Relaxed crystal structures

MgAl2SiP4 (I-4), relaxed in r2SCAN+rVV10:
{"group": "I-4", "cell": {"a": 5.464, "c": 11.034}, "sites": [["Al", "2a", 0, 0, 0], ["Si", "2b", 0, 0, 0.5], ["Al", "2c", 0, 0.5, 0.25], ["Mg", "2d", 0, 0.5, 0.75], ["P", "8g", 0.2502, 0.2704, 0.1182]]}

MgAl2SiP4 (I-42m), relaxed in r2SCAN+rVV10:
{"group": "I-42m", "cell": {"a": 5.57, "c": 10.62}, "sites": [["Mg", "2a", 0, 0, 0], ["Si", "2b", 0, 0, 0.5], ["Al", "4d", 0, 0.5, 0.25], ["P", "8i", 0.2703, 0.2703, 0.126]]}

MgSi5P2 (P-4m2), relaxed in r2SCAN+rVV10:
{"group": "P-4m2", "cell": {"a": 3.815, "c": 11.261}, "sites": [["Mg", "1a", 0, 0, 0], ["P", "2g", 0, 0.5, 0.1435], ["Si", "2f", 0.5, 0.5, 0.2581], ["Si", "2g", 0, 0.5, 0.6213], ["Si", "1d", 0, 0, 0.5]]}

MgAl3SiP5 (C222), relaxed in r2SCAN+rVV10:
{"group": "C222", "cell": {"a": 26.825, "b": 5.529, "c": 5.537}, "sites": [["Al", "2a", 0, 0, 0], ["Al", "2c", 0.5, 0, 0.5], ["Mg", "4e", 0.602, 0, 0], ["Si", "4f", 0.0988, 0, 0.5], ["Al", "4e", 0.1981, 0, 0], ["Al", "4f", 0.7011, 0, 0.5], ["P", "8l", 0.0503, 0.2383, 0.261], ["P", "8l", 0.1499, 0.7673, 0.2722], ["P", "4k", 0.25, 0.25, 0.2374]]}

MgAl2SiP4 (P-42m), relaxed in r2SCAN+rVV10:
{"group": "P-42m", "cell": {"a": 5.545, "c": 5.351}, "sites": [["Mg", "1a", 0, 0, 0], ["Si", "1d", 0.5, 0.5, 0], ["Al", "2f", 0.5, 0, 0.5], ["P", "4n", 0.2637, 0.2637, 0.2483]]}

MgAl3SiP5 (C2221), relaxed in r2SCAN+rVV10:
{"group": "C222_1", "cell": {"a": 26.744, "b": 5.546, "c": 5.54}, "sites": [["Al", "4a", 0.7502, 0, 0], ["Mg", "4a", 0.3475, 0, 0], ["Si", "4a", 0.1491, 0, 0], ["Al", "4a", 0.9509, 0, 0], ["Al", "4a", 0.5517, 0, 0], ["P", "8c", 0.7994, 0.2276, 0.2737], ["P", "8c", 0.8996, 0.7667, 0.2624], ["P", "4b", 0, 0.2604, 0.25]]}

MgGa2SiP4 (I-42m), relaxed in r2SCAN+rVV10:
{"group": "I-42m", "cell": {"a": 5.548, "c": 10.624}, "sites": [["Mg", "2a", 0, 0, 0], ["Si", "2b", 0, 0, 0.5], ["Ga", "4d", 0, 0.5, 0.25], ["P", "8i", 0.269, 0.269, 0.1252]]}

MgAl2SiP4 (Pmc21), relaxed in r2SCAN+rVV10:
{"group": "Pmc2_1", "cell": {"a": 7.87, "b": 6.615, "c": 12.665}, "sites": [["Mg", "2a", 0, 0.6527, 0], ["Si", "2b", 0.5, 0.6447, -0.0005], ["Al", "4c", 0.2505, 0.1506, 0.0019], ["P", "2a", 0, 0.6699, 0.198], ["P", "2b", 0.5, 0.6279, 0.1775], ["P", "4c", 0.2298, 0.1549, 0.1898], ["Mg", "2b", 0.5, -0.0139, 0.2498], ["Si", "2a", 0, -0.0071, 0.2518], ["Al", "4c", 0.248, 0.4921, 0.2505], ["P", "2b", 0.5, 0.0272, 0.4495], ["P", "2a", 0, 0.9939, 0.4296], ["P", "4c", 0.2692, 0.514, 0.4366]]}
